Relaxed crystal structures

MgSiO3 (P21/c), relaxed in r2SCAN:
{"group": "P2_1/c", "cell": {"a": 9.375, "b": 8.81, "c": 5.166, "beta": 103.28}, "sites": [["Mg", "4e", 0.2441, 0.0127, 0.4573], ["Mg", "4e", 0.2489, 0.6536, 0.4652], ["Si", "4e", 0.0536, 0.1629, 0.825], ["Si", "4e", 0.4567, 0.159, 0.2527], ["O", "4e", 0.1057, 0.193, 0.1543], ["O", "4e", 0.1239, 0.6604, 0.7474], ["O", "4e", 0.1344, 0.0176, 0.7447], ["O", "4e", 0.3665, 0.6604, 0.1797], ["O", "4e", 0.3769, 0.5009, 0.6979], ["O", "4e", 0.3938, 0.2185, 0.5115]]}

MgSiTeO6 (P312), relaxed in r2SCAN:
{"group": "P312", "cell": {"a": 4.849, "c": 4.537}, "sites": [["Mg", "1a", 0, 0, 0], ["Si", "1d", "1/3", "2/3", 0.5], ["Te", "1f", "2/3", "1/3", 0.5], ["O", "6l", 0.3511, 0.9808, 0.2764]]}
